Relaxed point defects in Sc11Nb3O24 (P1)

Each is one defect in a periodic cell, named by the atoms that it adds and removes. Nearby atoms may have rearranged, and its site needn't be the most stable one. Unless it was free, the lattice is the bulk crystal's, which may come from another functional.

Ca in place of one Sc atom (CaNb9O72Sc32, charge +1), loosely relaxed in r2SCAN:
114
Lattice="-5.4418 1.8751 7.3141 -7.893 5.6391 -7.2806 -10.2629 -7.5131 -0.0035" pbc="T T T"
Sc -10.857 3.038 -6.756
O -16.727 -0.33 -6.384
Sc -12.832 0.528 -5.922
O -9.09 3.828 -5.912
Sc -15.226 -1.655 -5.611
O -11.101 1.609 -5.281
Nb -7.426 3.061 -5.192
O -11.606 4.188 -5.19
Sc -17.779 0.202 -4.598
O -13.635 2.023 -4.591
O -13.663 -0.715 -4.483
Sc -9.878 5.32 -4.489
O -8.337 1.543 -4.316
O -16.182 1.764 -4.066
O -16.21 -0.985 -3.867
Sc -11.857 2.74 -3.691
O -7.694 4.078 -3.552
Sc -6.865 0.416 -3.263
O -10.964 -1.014 -3.185
O -18.953 -0.941 -3.188
Sc -14.752 0.408 -3.15
O -10.425 4.259 -2.79
O -12.828 -3.219 -2.715
O -10.399 1.601 -2.569
O -18.29 1.57 -2.549
Sc -9.011 -2.135 -2.374
Sc -16.808 -2.155 -2.302
O -5.092 1.106 -2.304
O -15.269 -3.643 -2.237
O -12.986 1.013 -2.217
O -12.807 3.747 -2.164
Sc -8.818 2.98 -2.098
Sc -11.24 -4.528 -2.006
Sc -16.807 2.852 -1.92
O -7.012 -1.13 -1.735
Nb -3.369 0.234 -1.672
Nb -11.299 0.183 -1.588
O -7.641 1.435 -1.585
O -12.401 6.395 -1.615
O -14.913 -1.185 -1.54
Nb -19.163 0.119 -1.509
O -15.531 1.357 -1.457
Nb -13.787 -2.698 -1.071
Nb -5.949 -2.619 -1.078
Nb -11.409 4.773 -1.124
O -9.738 -3.488 -0.911
O -17.507 -0.733 -0.869
O -9.642 -0.732 -0.914
O -15.3 3.873 -0.911
O -7.344 3.992 -0.916
Sc -13.751 2.43 -0.772
Sc -5.847 2.449 -0.841
O -20.151 -1.418 -0.684
O -12.3 -1.381 -0.651
O -4.325 -1.347 -0.696
O -9.917 3.573 -0.37
O -12.303 -3.926 -0.302
O -17.871 3.57 -0.275
Sc -7.87 0.024 -0.081
O -3.81 1.283 0.003
Sc -10.228 -7.415 0.056
Sc -15.711 -0.032 0.09
O -11.651 1.191 0.085
O -19.483 1.135 0.174
O -14.871 -3.682 0.31
O -7.053 -3.726 0.31
O -12.49 3.884 0.315
Sc -18.703 -2.529 0.514
Sc -10.825 -2.503 0.537
O -6.391 -1.394 0.686
O -6.43 1.367 0.763
O -14.304 1.402 0.868
O -14.32 -1.265 1.178
O -11.929 6.394 1.165
Sc -12.871 -5.052 1.326
Sc -4.869 0.011 1.27
Sc -10.447 2.475 1.293
O -8.982 0.949 1.355
O -11.376 -6.502 1.477
O -16.937 -1.898 1.485
O -9.053 -1.841 1.493
O -16.826 0.914 1.485
Sc -12.792 0.161 1.622
O -11.084 -3.947 2.026
Nb -7.371 -2.709 1.95
O -8.687 3.506 1.988
Nb -15.293 -2.704 2.127
O -19.446 -1.389 2.15
O -11.562 -1.377 2.168
Sc -7.482 1.962 2.47
Sc -15.292 1.98 2.63
O -3.557 1.103 2.683
O -11.243 1.194 2.713
O -11.219 3.945 2.683
O -13.591 -3.623 2.775
Sc -9.827 -0.28 2.811
O -16.074 -4.382 2.93
Sc -17.677 -0.353 2.871
O -6.274 0.049 2.928
O -7.138 -1.105 3.173
O -13.761 0.77 3.354
Sc -11.806 -2.855 3.639
Sc -9.453 4.627 3.611
O -15.557 -1.704 3.781
O -8.575 0.976 4.036
Sc -14.525 -5.168 4.126
O -10.283 -1.326 4.575
O -7.939 3.557 4.669
O -12.906 -4.514 5.12
O -12.797 -1.747 5.117
Ca -6.518 -0.201 5.123
O -15.449 -4.183 5.763
Sc -13.745 -3.151 6.502
O -7.208 1.442 6.465

Ca in place of one Sc atom (CaNb9O72Sc32, charge +3), loosely relaxed in r2SCAN:
114
Lattice="-5.4418 1.8751 7.3141 -7.893 5.6391 -7.2806 -10.2629 -7.5131 -0.0035" pbc="T T T"
Sc -7.965 5.593 -7.259
Sc -10.738 3.216 -6.935
O -16.74 -0.462 -6.457
Sc -12.82 0.584 -6.028
O -8.996 3.892 -5.912
Sc -15.193 -1.683 -5.754
O -10.973 1.685 -5.408
O -11.464 4.321 -5.268
Nb -7.415 3.011 -5.134
Sc -17.738 0.132 -4.747
O -13.753 -0.582 -4.577
O -8.278 1.424 -4.481
O -13.439 2.264 -4.449
Sc -9.789 5.393 -4.433
O -16.093 1.498 -4.302
O -16.268 -1.207 -3.972
Sc -11.484 2.865 -3.919
O -7.865 4.011 -3.509
O -18.854 -0.94 -3.185
O -11.017 -0.924 -3.228
Sc -6.927 0.322 -3.202
Sc -14.995 0.164 -3.122
O -13.345 2.246 -2.953
O -12.832 -3.195 -2.715
O -10.415 1.646 -2.592
O -18.268 1.67 -2.621
O -10.679 4.376 -2.636
O -13.092 0.928 -2.424
Sc -16.921 -2.187 -2.314
Sc -8.844 -2.241 -2.301
O -15.266 -3.675 -2.19
O -5.174 1.014 -2.243
Sc -11.212 -4.532 -2.051
Sc -16.617 2.947 -2.104
Sc -8.88 2.993 -1.939
O -15.031 -1.232 -1.566
O -7.03 -1.218 -1.552
Nb -19.106 0.283 -1.617
Nb -3.488 0.297 -1.596
O -7.698 1.417 -1.566
O -12.693 6.113 -1.634
Nb -11.133 0.122 -1.546
O -15.668 1.314 -1.495
O -15.176 4.1 -1.087
Nb -13.853 -2.712 -1.019
O -9.7 -3.55 -0.879
O -17.594 -0.798 -0.87
O -9.58 -0.728 -0.931
O -7.327 3.973 -0.88
O -12.284 -1.329 -0.805
Sc -5.889 2.465 -0.825
Nb -11.276 5.072 -0.827
O -4.432 -1.367 -0.73
Ca -13.75 2.431 -0.631
O -20.089 -1.263 -0.483
O -17.698 3.579 -0.367
O -12.311 -3.885 -0.322
O -9.85 3.663 -0.292
Sc -7.799 0.039 0.028
O -11.658 1.193 0.036
Sc -15.802 -0.089 0.095
O -3.773 1.226 0.081
O -19.49 1.274 0.063
O -14.875 -3.76 0.35
O -12.352 3.91 0.308
O -6.861 -3.69 0.404
Sc -10.866 -2.528 0.465
Sc -18.561 -2.438 0.566
O -6.429 1.416 0.8
O -14.188 -1.407 0.946
O -14.413 1.182 0.955
O -11.887 6.278 1.004
O -6.417 -1.202 1.164
Sc -12.833 -5.009 1.341
O -9.077 -1.759 1.337
Sc -10.432 2.545 1.33
O -11.364 -6.52 1.424
O -16.916 0.988 1.446
O -8.974 1.008 1.382
O -16.823 -1.703 1.488
Sc -12.789 0.163 1.601
Sc -4.901 0.202 1.601
O -11.043 -3.949 1.976
Nb -7.539 -2.569 1.998
O -8.655 3.584 2.029
O -11.525 -1.36 2.094
Nb -15.204 -2.629 2.166
O -19.392 -1.327 2.166
Sc -7.437 2.041 2.523
Sc -15.313 1.93 2.596
O -11.252 1.224 2.711
O -3.37 1.197 2.736
O -11.172 4.04 2.744
O -13.558 -3.575 2.785
Sc -9.804 -0.232 2.807
Sc -17.729 -0.238 2.893
O -16.149 -4.131 2.96
O -5.894 0.795 3.307
O -13.739 0.72 3.415
Sc -11.773 -2.792 3.543
Sc -19.647 -2.789 3.61
O -7.706 -1.569 3.653
O -15.456 -1.629 3.803
Sc -14.75 -5.301 4.088
O -8.543 0.973 4.061
O -10.373 -1.325 4.513
O -7.984 3.554 4.765
Sc -6.831 -0.065 4.851
O -12.996 -4.77 5.141
O -12.78 -1.868 5.143
O -15.504 -4.264 5.761
Nb -11.272 -0.853 6.204
O -7.324 1.19 6.425
Sc -13.695 -3.254 6.506

Ca in place of one Sc atom (CaNb9O72Sc32, charge +2, atomic moments summing to 0.9 μB), loosely relaxed in r2SCAN:
114
Lattice="-5.4418 1.8751 7.3141 -7.893 5.6391 -7.2806 -10.2629 -7.5131 -0.0035" pbc="T T T"
Sc -10.86 3.003 -6.741
O -16.726 -0.319 -6.4
Sc -12.82 0.51 -5.929
O -9.094 3.823 -5.933
Sc -15.228 -1.644 -5.618
O -11.108 1.598 -5.263
Nb -7.434 3.072 -5.187
O -11.598 4.177 -5.196
Sc -17.789 0.195 -4.603
O -13.627 2.079 -4.608
O -13.667 -0.69 -4.481
Sc -9.877 5.319 -4.493
O -8.346 1.558 -4.273
O -16.17 1.75 -4.087
O -16.221 -0.994 -3.866
Sc -11.845 2.741 -3.672
O -7.715 4.084 -3.546
O -10.958 -1.017 -3.169
O -18.974 -0.935 -3.197
Sc -6.89 0.421 -3.234
Sc -14.77 0.374 -3.118
O -10.433 4.248 -2.798
O -12.847 -3.218 -2.707
O -18.288 1.575 -2.561
O -10.401 1.595 -2.544
Sc -9.027 -2.128 -2.366
Sc -16.811 -2.178 -2.299
O -5.102 1.088 -2.302
O -15.279 -3.668 -2.205
O -12.99 1.018 -2.231
O -12.825 3.761 -2.167
Sc -8.812 2.96 -2.092
Sc -11.254 -4.529 -2.008
Sc -16.811 2.844 -1.915
O -7.032 -1.134 -1.709
Nb -3.369 0.247 -1.703
Nb -11.317 0.182 -1.58
O -12.412 6.403 -1.618
O -14.921 -1.193 -1.539
Nb -19.166 0.121 -1.519
O -7.639 1.418 -1.521
O -15.543 1.354 -1.446
Nb -13.796 -2.704 -1.051
Nb -11.411 4.774 -1.138
O -9.732 -3.488 -0.9
O -17.519 -0.758 -0.871
O -9.675 -0.759 -0.862
O -15.302 3.873 -0.917
O -7.337 3.973 -0.899
Sc -13.748 2.428 -0.768
Sc -5.845 2.425 -0.799
O -20.171 -1.402 -0.69
O -4.306 -1.332 -0.711
O -12.312 -1.378 -0.641
O -9.915 3.592 -0.384
O -12.293 -3.913 -0.3
O -17.868 3.576 -0.274
Sc -7.902 -0.011 -0.017
O -3.813 1.31 -0.043
Sc -10.223 -7.401 0.058
Sc -15.724 -0.042 0.099
O -11.681 1.206 0.083
O -19.461 1.118 0.171
O -7.04 -3.813 0.261
O -14.869 -3.693 0.33
O -12.475 3.884 0.321
Sc -18.7 -2.491 0.486
Sc -10.806 -2.471 0.528
O -6.368 -1.461 0.676
O -6.422 1.295 0.857
O -14.317 1.408 0.876
O -14.317 -1.268 1.171
Sc -4.813 -0.038 1.17
O -11.943 6.411 1.191
Sc -12.87 -5.043 1.32
Sc -10.494 2.52 1.273
O -9.007 1.015 1.362
O -11.379 -6.494 1.476
O -16.931 -1.889 1.489
O -16.828 0.91 1.495
O -8.95 -1.723 1.562
Sc -12.807 0.172 1.622
Nb -7.362 -2.832 1.857
O -11.06 -3.925 2.011
O -8.714 3.555 1.966
Nb -15.292 -2.695 2.135
O -19.443 -1.364 2.148
O -11.539 -1.355 2.157
Sc -7.531 2.072 2.478
O -3.58 1.088 2.648
Sc -15.29 1.979 2.644
O -11.271 1.233 2.711
O -11.229 3.971 2.692
O -13.579 -3.623 2.77
Sc -9.864 -0.213 2.811
O -16.067 -4.377 2.92
Sc -17.684 -0.347 2.882
O -6.152 -0.145 2.928
O -6.985 -1.174 3.201
O -13.764 0.77 3.366
Sc -11.801 -2.852 3.619
Sc -9.47 4.664 3.603
O -15.562 -1.704 3.794
O -8.475 0.935 4.018
Sc -14.518 -5.176 4.105
O -10.272 -1.3 4.574
O -7.943 3.547 4.593
O -12.907 -4.517 5.106
O -12.798 -1.741 5.093
Ca -6.54 -0.162 5.181
O -15.458 -4.185 5.738
Nb -11.387 -0.755 6.195
Sc -13.769 -3.168 6.459
O -7.212 1.505 6.465

Ca in place of one Sc atom (CaNb9O72Sc32, atomic moments summing to 0.9 μB), loosely relaxed in r2SCAN:
114
Lattice="-5.4418 1.8751 7.3141 -7.893 5.6391 -7.2806 -10.2629 -7.5131 -0.0035" pbc="T T T"
Sc -7.913 5.612 -7.269
Sc -10.82 3.158 -6.813
O -16.75 -0.461 -6.464
Ca -12.914 0.619 -6.016
O -9.033 3.865 -5.898
Sc -15.255 -1.758 -5.757
O -10.99 1.73 -5.306
Nb -7.415 2.998 -5.178
O -11.573 4.281 -5.202
Sc -17.725 0.138 -4.737
Sc -9.812 5.335 -4.483
O -13.691 -0.854 -4.395
O -13.665 2.128 -4.436
O -16.183 1.495 -4.325
O -8.307 1.509 -4.293
O -16.115 -1.124 -3.955
Sc -11.803 2.799 -3.747
O -7.674 4.037 -3.56
O -18.811 -0.964 -3.25
O -11.01 -0.969 -3.197
Sc -6.89 0.348 -3.196
Sc -14.776 0.418 -3.144
O -10.418 4.265 -2.779
O -12.835 -3.275 -2.749
O -10.416 1.619 -2.567
O -18.265 1.64 -2.548
Sc -16.823 -2.147 -2.315
Sc -8.989 -2.147 -2.337
O -5.11 1.085 -2.274
O -15.279 -3.66 -2.241
O -13.019 0.991 -2.171
O -12.854 3.831 -2.23
Sc -11.225 -4.57 -2.065
Sc -16.71 3.009 -2.065
Sc -8.827 2.953 -2.09
O -14.93 -1.179 -1.568
O -7.067 -1.175 -1.602
Nb -19.167 0.179 -1.617
Nb -11.309 0.186 -1.59
Nb -3.447 0.179 -1.618
O -12.524 6.315 -1.581
O -15.552 1.438 -1.518
O -7.651 1.415 -1.538
Nb -13.789 -2.71 -1.104
Nb -11.4 4.778 -1.098
O -9.736 -3.543 -0.936
O -17.517 -0.705 -0.915
O -9.661 -0.735 -0.911
O -15.183 4.002 -0.93
O -7.348 3.994 -0.935
O -20.142 -1.442 -0.76
Sc -13.757 2.468 -0.801
Sc -5.881 2.456 -0.82
O -12.302 -1.408 -0.701
O -4.461 -1.332 -0.739
O -12.3 -3.94 -0.353
O -9.912 3.548 -0.358
O -17.731 3.697 -0.402
Sc -15.728 0.013 0.049
Sc -7.871 -0.004 0.029
O -19.629 1.089 0.056
O -11.615 1.165 0.111
O -3.766 1.206 0.068
O -14.861 -3.675 0.284
O -6.993 -3.683 0.287
O -12.472 3.82 0.306
Sc -18.691 -2.526 0.49
Sc -10.804 -2.5 0.491
O -14.299 1.446 0.844
O -6.439 1.436 0.825
O -14.313 -1.193 1.121
O -6.429 -1.215 1.079
O -11.892 6.276 1.065
Sc -12.819 -5.038 1.305
Sc -10.418 2.461 1.329
O -11.369 -6.535 1.391
O -16.912 -1.892 1.405
O -9.037 -1.804 1.409
O -8.96 0.973 1.422
O -16.775 0.87 1.522
Sc -12.786 0.192 1.628
Sc -4.914 0.196 1.582
O -11.053 -3.975 1.993
O -8.67 3.541 1.998
Nb -15.24 -2.629 2.107
Nb -7.372 -2.612 2.117
O -19.417 -1.381 2.139
O -11.564 -1.384 2.105
Sc -15.329 2 2.604
Sc -7.435 2.009 2.593
O -13.583 -3.562 2.675
O -3.368 1.183 2.727
O -11.188 3.947 2.692
Sc -9.784 -0.327 2.812
O -11.238 1.182 2.755
Sc -17.565 -0.425 2.863
O -16.13 -4.153 2.987
O -5.894 0.758 3.343
O -13.771 0.772 3.376
Sc -11.824 -2.864 3.585
Sc -9.433 4.615 3.629
O -15.595 -1.593 3.738
O -7.738 -1.558 3.726
Sc -14.727 -5.293 4.087
O -8.588 0.938 4.064
O -10.444 -1.353 4.51
O -7.966 3.489 4.714
Sc -6.535 -0.275 4.949
O -12.947 -4.596 4.992
O -12.863 -1.8 5.071
O -15.48 -4.242 5.757
Nb -11.382 -0.834 6.195
O -7.235 1.15 6.366
Sc -13.71 -3.216 6.476

Sr in place of one Sc atom (Nb9O72Sc32Sr, charge -1), loosely relaxed in r2SCAN:
114
Lattice="-5.4418 1.8751 7.3141 -7.893 5.6391 -7.2806 -10.2629 -7.5131 -0.0035" pbc="T T T"
Sc -10.877 3.118 -6.816
O -16.727 -0.365 -6.461
Sc -12.86 0.597 -5.977
O -9.066 3.773 -5.9
Sc -15.221 -1.643 -5.681
O -11.073 1.643 -5.331
Nb -7.385 3.055 -5.181
O -11.576 4.265 -5.201
Sc -17.743 0.144 -4.693
O -13.715 -0.678 -4.557
O -13.596 2.106 -4.612
Sc -9.81 5.315 -4.519
O -8.296 1.478 -4.378
O -16.18 1.518 -4.297
O -16.219 -1.09 -3.904
Sc -11.806 2.772 -3.757
O -7.678 4.01 -3.514
O -18.905 -0.954 -3.227
O -10.914 -1.039 -3.217
Sc -6.861 0.372 -3.242
Sc -14.828 0.322 -3.147
O -10.339 4.229 -2.828
O -12.841 -3.213 -2.745
O -18.296 1.614 -2.599
O -10.4 1.6 -2.592
O -12.95 0.837 -2.366
O -12.807 3.983 -2.367
Sc -16.834 -2.182 -2.311
Sc -8.991 -2.126 -2.337
O -15.249 -3.682 -2.201
O -5.109 1.035 -2.244
Sc -11.25 -4.528 -2.085
Sc -8.804 2.919 -2.077
Sc -16.7 2.964 -2.082
O -14.963 -1.215 -1.564
O -7.039 -1.19 -1.578
Nb -19.182 0.201 -1.606
Nb -11.313 0.162 -1.615
Nb -3.428 0.184 -1.613
O -7.636 1.381 -1.56
O -15.706 1.313 -1.52
O -12.507 6.372 -1.543
Nb -11.348 4.817 -1.209
Nb -13.817 -2.711 -1.016
O -15.349 4.134 -1.02
O -9.75 -3.519 -0.938
O -17.602 -0.814 -0.882
O -9.636 -0.733 -0.916
O -7.309 3.956 -0.897
O -4.423 -1.403 -0.757
Sc -5.87 2.42 -0.815
O -20.207 -1.376 -0.687
O -12.247 -1.432 -0.729
Sr -13.695 2.452 -0.726
O -12.31 -3.957 -0.351
O -9.852 3.561 -0.413
O -17.806 3.559 -0.34
Sc -10.241 -7.466 -0.001
Sc -7.868 -0.015 0.022
Sc -15.807 -0.078 0.087
O -11.623 1.149 0.098
O -19.497 1.188 0.088
O -3.766 1.157 0.09
O -14.86 -3.778 0.325
O -7.018 -3.669 0.271
O -12.24 4.023 0.336
Sc -18.672 -2.476 0.468
Sc -10.797 -2.502 0.489
O -6.443 1.419 0.828
O -14.21 -1.403 0.968
O -14.422 1.16 1.001
O -6.427 -1.199 1.089
Sc -12.835 -5.045 1.316
Sc -10.419 2.517 1.294
O -11.99 6.483 1.304
O -11.362 -6.533 1.397
O -16.871 -1.76 1.427
O -9.031 -1.797 1.401
O -16.914 0.969 1.45
O -8.963 0.987 1.41
Sc -12.779 0.146 1.645
Sc -4.926 0.191 1.616
O -11.075 -3.975 1.979
O -8.67 3.562 1.984
Nb -15.244 -2.638 2.127
Nb -7.37 -2.617 2.106
O -19.434 -1.365 2.111
O -11.545 -1.399 2.124
Sc -15.308 1.957 2.632
Sc -7.455 2.012 2.566
O -13.596 -3.613 2.738
O -11.217 1.183 2.717
O -3.368 1.167 2.746
Sc -17.714 -0.291 2.85
Sc -9.775 -0.311 2.806
O -11.191 3.932 2.755
O -16.167 -4.144 2.945
O -5.894 0.81 3.347
O -13.698 0.765 3.417
Sc -11.822 -2.864 3.574
Sc -9.41 4.666 3.602
O -7.681 -1.579 3.703
O -15.492 -1.641 3.755
Sc -14.731 -5.268 4.086
O -8.557 0.92 4.068
O -10.407 -1.37 4.516
O -7.983 3.512 4.707
Sc -6.567 -0.219 4.943
O -12.979 -4.616 5.076
O -12.849 -1.803 5.052
O -15.496 -4.194 5.737
Nb -11.376 -0.846 6.181
O -7.199 1.241 6.367
Sc -13.733 -3.159 6.47

Sr in place of one Sc atom (Nb9O72Sc32Sr, charge +1), loosely relaxed in r2SCAN:
114
Lattice="-5.4418 1.8751 7.3141 -7.893 5.6391 -7.2806 -10.2629 -7.5131 -0.0035" pbc="T T T"
Sc -10.893 2.979 -6.707
O -16.718 -0.3 -6.38
O -9.102 3.831 -5.968
Sc -12.843 0.511 -5.914
Sc -15.222 -1.653 -5.604
O -11.124 1.58 -5.245
Nb -7.444 3.066 -5.212
O -11.619 4.172 -5.172
Sc -17.781 0.209 -4.571
O -13.651 2.021 -4.593
O -13.661 -0.725 -4.476
Sc -9.881 5.308 -4.496
O -8.356 1.556 -4.312
O -16.184 1.769 -4.063
O -16.213 -0.981 -3.862
Sc -11.874 2.718 -3.668
O -7.712 4.083 -3.565
Sc -6.864 0.429 -3.28
O -10.956 -1.022 -3.181
O -18.978 -0.949 -3.174
Sc -14.751 0.409 -3.153
O -10.42 4.253 -2.796
O -12.821 -3.202 -2.71
O -18.274 1.548 -2.554
O -10.398 1.6 -2.552
Sc -9.016 -2.136 -2.379
Sc -16.805 -2.165 -2.307
O -5.103 1.145 -2.326
O -15.268 -3.634 -2.243
O -12.973 1.001 -2.236
Sc -8.81 2.97 -2.115
O -12.789 3.717 -2.142
Sc -11.241 -4.537 -2.018
Sc -16.807 2.817 -1.893
O -6.978 -1.115 -1.746
Nb -3.393 0.283 -1.672
Nb -11.29 0.176 -1.587
O -7.636 1.433 -1.594
O -12.322 6.419 -1.585
O -14.905 -1.19 -1.536
Nb -19.16 0.105 -1.5
O -15.518 1.328 -1.457
Nb -13.779 -2.696 -1.074
Nb -5.936 -2.61 -1.093
Nb -11.38 4.763 -1.13
O -9.74 -3.482 -0.92
O -17.497 -0.732 -0.877
O -9.628 -0.721 -0.926
O -7.344 3.991 -0.925
Sc -13.727 2.394 -0.751
Sc -5.841 2.455 -0.838
O -15.315 3.783 -0.819
O -20.132 -1.428 -0.652
O -4.276 -1.353 -0.694
O -12.292 -1.385 -0.634
O -9.909 3.558 -0.378
O -12.303 -3.944 -0.306
O -17.885 3.558 -0.262
Sc -7.858 0.03 -0.09
O -3.875 1.319 -0.001
Sc -10.198 -7.364 0.078
Sc -15.707 -0.051 0.096
O -11.679 1.203 0.079
O -19.485 1.128 0.178
O -14.876 -3.67 0.306
O -7.05 -3.723 0.289
O -12.488 3.907 0.31
Sc -18.698 -2.541 0.516
Sc -10.834 -2.521 0.541
O -6.377 -1.408 0.666
O -6.442 1.376 0.755
O -14.305 1.379 0.881
O -14.313 -1.272 1.191
O -11.941 6.425 1.212
Sc -12.871 -5.063 1.324
Sc -4.873 0 1.264
O -8.987 0.941 1.346
Sc -10.452 2.467 1.288
O -11.363 -6.496 1.507
O -16.932 -1.902 1.477
O -9.064 -1.859 1.465
O -16.827 0.905 1.483
Sc -12.783 0.147 1.631
Nb -7.388 -2.726 1.927
O -11.088 -3.952 2.03
O -8.701 3.504 1.979
Nb -15.292 -2.713 2.124
O -19.44 -1.388 2.149
O -11.551 -1.385 2.18
Sc -7.491 1.972 2.458
Sc -15.289 1.963 2.631
O -3.559 1.091 2.677
O -11.237 1.187 2.71
O -11.24 3.94 2.665
O -13.587 -3.633 2.77
Sc -9.812 -0.287 2.809
O -16.07 -4.39 2.938
Sc -17.674 -0.362 2.87
O -6.327 0.039 2.857
O -7.207 -1.093 3.111
O -13.751 0.775 3.36
Sc -11.8 -2.868 3.648
Sc -9.476 4.632 3.6
O -15.559 -1.705 3.775
O -8.598 1.016 4.035
Sc -14.494 -5.158 4.124
O -10.252 -1.335 4.582
O -7.96 3.593 4.639
O -12.878 -4.487 5.112
O -12.789 -1.731 5.103
Sr -6.562 -0.164 5.171
O -15.418 -4.169 5.748
Sc -13.736 -3.135 6.491
O -7.204 1.662 6.482

Sr in place of one Sc atom (Nb9O72Sc32Sr, charge +3), loosely relaxed in r2SCAN:
114
Lattice="-5.4418 1.8751 7.3141 -7.893 5.6391 -7.2806 -10.2629 -7.5131 -0.0035" pbc="T T T"
Sc -10.944 3.101 -6.619
O -16.734 -0.491 -6.467
Sc -12.855 0.583 -5.97
O -9.137 3.767 -5.776
Sc -15.22 -1.708 -5.697
O -11.128 1.598 -5.237
Nb -7.455 3.015 -5.133
O -11.68 4.208 -5.072
Sc -17.758 0.075 -4.685
O -13.669 -0.708 -4.568
O -13.661 2.072 -4.56
Sc -9.845 5.272 -4.422
O -16.176 1.424 -4.322
O -8.351 1.498 -4.304
O -16.193 -1.142 -3.936
Sc -11.856 2.671 -3.606
O -7.711 4.08 -3.539
O -11.01 -1.046 -3.235
O -18.951 -0.929 -3.199
Sc -14.716 0.375 -3.22
Sc -6.938 0.357 -3.206
O -12.817 -3.27 -2.789
O -10.448 4.27 -2.71
O -18.208 1.568 -2.619
O -10.369 1.564 -2.546
Sc -16.776 -2.159 -2.314
Sc -8.947 -2.216 -2.327
O -12.91 0.97 -2.316
O -15.279 -3.679 -2.243
O -5.167 0.953 -2.206
Sc -11.208 -4.59 -2.077
Sc -16.792 2.88 -2.132
Sc -8.858 2.969 -2.061
O -12.792 3.703 -2.05
O -12.315 6.376 -1.703
O -14.873 -1.162 -1.573
Nb -11.243 0.074 -1.641
O -7.02 -1.202 -1.515
Nb -19.08 0.131 -1.513
O -7.662 1.417 -1.54
O -15.358 1.611 -1.495
Nb -13.762 -2.739 -1.138
O -9.611 -0.733 -0.977
Nb -11.422 4.794 -1.004
O -15.235 5.076 -0.996
O -9.747 -3.555 -0.914
O -17.415 -0.673 -0.904
O -7.349 3.996 -0.913
Sc -5.939 2.486 -0.836
O -20.076 -1.384 -0.686
O -12.283 -1.447 -0.691
Sc -13.416 2.236 -0.732
O -4.528 -1.315 -0.506
O -12.308 -3.98 -0.367
O -17.654 3.574 -0.35
O -9.917 3.583 -0.339
Sc -23.546 -0.015 -0.005
Sc -7.885 -0.024 0.026
Sc -15.66 0.127 -0.018
O -3.599 1.154 -0.033
O -11.726 1.139 0.057
O -19.471 1.182 0.133
O -14.849 -3.668 0.28
O -6.91 -3.62 0.29
O -12.414 3.733 0.433
Sc -10.856 -2.584 0.515
Sc -18.709 -2.537 0.508
O -6.397 1.398 0.788
O -14.278 1.439 0.9
O -11.915 6.198 0.962
O -14.329 -1.161 1.137
Sc -12.801 -5.121 1.285
O -9.03 -1.841 1.263
Sc -4.781 0.086 1.252
O -9.086 0.959 1.298
Sc -10.599 2.516 1.309
O -11.353 -6.629 1.395
O -16.821 0.925 1.42
O -16.946 -1.976 1.51
O -6.532 -0.981 1.601
Sc -12.757 0.167 1.688
O -11.113 -4.032 2.01
Nb -15.193 -2.564 2.047
O -8.831 3.546 1.975
Nb -7.46 -2.68 2.095
O -19.445 -1.389 2.124
O -11.565 -1.437 2.133
Sc -7.68 2.022 2.342
Sc -15.305 1.961 2.622
O -13.676 -3.695 2.737
O -3.484 1.074 2.664
O -11.259 1.166 2.747
Sc -9.794 -0.395 2.753
Sc -17.685 -0.344 2.797
O -11.257 3.937 2.835
O -16.402 -4.145 2.951
O -13.761 0.756 3.417
O -5.927 1.979 3.394
Sc -11.845 -2.939 3.636
Sc -9.447 4.682 3.586
O -8.022 -1.709 3.692
O -15.495 -1.704 3.759
O -8.615 0.955 3.934
Sc -14.329 -5.212 4.189
Sr -6.281 -0.235 4.235
O -10.449 -1.364 4.526
O -8.021 3.496 4.761
O -12.781 -4.418 5.114
O -12.858 -1.783 5.079
Nb -8.944 2.044 5.555
O -15.414 -4.234 5.728
Nb -11.326 -0.855 6.156
O -7.255 0.922 6.376
Sc -13.704 -3.143 6.539
